Relaxed structures: P63/mmc La(0001) on F-43m BAs(111)B

3 cells of La(0001) on 4 of BAs(111)B, with [01-10] along [10-1]; the film is strained by +4.1% and +4.1% in the plane and −3.1% along its normal. The learned potential PET-MAD placed the film on the substrate, for up to three pairs of terminations. DFT then relaxed up to 6 Å on each side of the interface, with the rest of the substrate held and the rest of the film rigid, and the same atoms of each slab alone.

The interface (As32B32La12), relaxed in r2SCAN+rVV10:
76
Lattice="6.7606 0 0 -3.3803 5.8548 0 0 0 46.08" pbc="T T F"
As -1.674 2.947 7.06
B 3.572 2.063 8.525
B -0.211 2.083 8.564
B -1.692 4.636 8.605
B 1.7 4.904 8.822
As 0.039 0.035 9.074
As 3.367 0.016 9.054
As 1.701 2.938 9.056
As 5.035 2.926 9.706
B 0.003 0.011 11.271
B 3.381 0.011 11.257
B 1.686 2.923 11.277
B -1.682 2.917 11.609
As 5.068 0.943 12.044
As 1.698 0.974 11.983
As 0.018 3.933 12.04
As 3.363 3.914 12.039
B 1.69 0.976 14.101
B 5.07 0.976 14.101
B 0 3.903 14.101
B 3.38 3.903 14.101
As 0 1.952 14.791
As 3.38 1.952 14.791
As -1.69 4.879 14.791
As 1.69 4.879 14.791
B 0 1.952 16.861
B 3.38 1.952 16.861
B -1.69 4.879 16.861
B 1.69 4.879 16.861
As 0 0 17.551
As 3.38 0 17.551
As -1.69 2.927 17.551
As 1.69 2.927 17.551
B 0 0 19.621
B 3.38 0 19.621
B -1.69 2.927 19.621
B 1.69 2.927 19.621
As 1.69 0.976 20.311
As 5.07 0.976 20.311
As 0 3.903 20.311
As 3.38 3.903 20.311
B 1.69 0.976 22.381
B 5.07 0.976 22.381
B 0 3.903 22.381
B 3.38 3.903 22.381
As 0 1.952 23.071
As 3.38 1.952 23.071
As -1.69 4.879 23.071
As 1.69 4.879 23.071
B 3.381 1.952 25.021
B 0 1.945 25.193
B -1.697 4.883 25.192
B 1.696 4.884 25.193
As 3.379 0.058 25.829
As 1.74 2.9 25.83
As 5.021 2.898 25.829
As 0 0 25.894
B 3.374 0.867 27.745
B 2.445 2.498 27.745
B 4.322 2.493 27.745
B -0.001 0.002 27.957
As 1.615 0.944 28.916
As 5.134 0.93 28.913
As 3.388 3.986 28.915
La -0.007 3.91 29.564
La 3.38 1.963 31.311
La 6.748 0.01 31.372
La 1.038 2.203 33.871
La -2.107 3.895 33.894
La 0.93 5.773 33.882
La 3.31 1.92 36.819
La -0.071 3.872 36.819
La 3.31 5.823 36.819
La 5.561 1.915 39.502
La 2.181 3.867 39.502
La -1.199 5.819 39.502

The strained slab of P63/mmc La(0001) alone (La12), relaxed in r2SCAN+rVV10:
12
Lattice="6.7606 0 0 -3.3803 5.8548 0 0 0 21.6" pbc="T T F"
La 0.006 0.067 6.504
La 3.387 2.018 6.503
La 0.007 3.97 6.499
La 4.547 0.129 9.314
La 1.166 2.08 9.313
La -2.213 4.033 9.313
La 0.013 0.069 12.353
La 3.393 2.021 12.353
La 0.013 3.972 12.353
La 2.265 0.064 15.036
La -1.115 2.016 15.036
La 2.265 3.968 15.036

The interface (As32B32La12), relaxed in r2SCAN+rVV10:
76
Lattice="6.7606 0 0 -3.3803 5.8548 0 0 0 44.8" pbc="T T F"
B 1.694 1.057 7.22
B 0.07 3.866 7.219
B 3.316 3.871 7.221
As -0.113 1.885 7.362
As 3.495 1.893 7.36
As -1.687 4.883 7.422
As 1.692 5.016 7.361
B -0.004 1.949 9.51
B 3.39 1.949 9.511
B 1.693 4.89 9.509
B -1.687 4.881 9.567
As -0.001 0.005 10.216
As 3.387 0.005 10.216
As -1.688 2.926 10.216
As 1.693 2.931 10.202
B 0 0 12.273
B 3.38 0 12.273
B -1.69 2.927 12.273
B 1.69 2.927 12.273
As 1.69 0.976 12.963
As 5.07 0.976 12.963
As 0 3.903 12.963
As 3.38 3.903 12.963
B 1.69 0.976 15.033
B 5.07 0.976 15.033
B 0 3.903 15.033
B 3.38 3.903 15.033
As 0 1.952 15.723
As 3.38 1.952 15.723
As -1.69 4.879 15.723
As 1.69 4.879 15.723
B 0 1.952 17.793
B 3.38 1.952 17.793
B -1.69 4.879 17.793
B 1.69 4.879 17.793
As 0 0 18.483
As 3.38 0 18.483
As -1.69 2.927 18.483
As 1.69 2.927 18.483
B 0 0 20.553
B 3.38 0 20.553
B -1.69 2.927 20.553
B 1.69 2.927 20.553
As 1.69 0.976 21.243
As 5.07 0.976 21.243
As 0 3.903 21.243
As 3.38 3.903 21.243
B 1.703 0.965 23.312
B 5.093 0.983 23.322
B 0.007 3.906 23.306
B 3.378 3.893 23.304
As 3.389 1.941 23.992
As 0.04 1.967 24.016
As -1.697 4.859 23.994
As 1.693 4.88 23.989
B 1.678 4.905 26.043
B 3.399 1.907 26.051
B 0.075 1.98 26.1
B -1.723 4.84 26.054
As 6.734 0.021 26.758
As 5.089 2.854 26.786
As 1.827 3.004 26.84
As -0.048 5.806 26.775
B 2.236 3.331 28.93
La 0.181 1.908 29.215
La -2.18 4.601 29.202
La 3.914 0.819 29.575
La 2.042 3.684 31.555
La 5.602 1.581 32.188
La -1.213 5.485 32.583
La 3.375 1.796 35.172
La -0.005 3.748 35.172
La 3.375 5.699 35.172
La 5.627 1.792 37.855
La 2.247 3.743 37.855
La -1.134 5.695 37.855
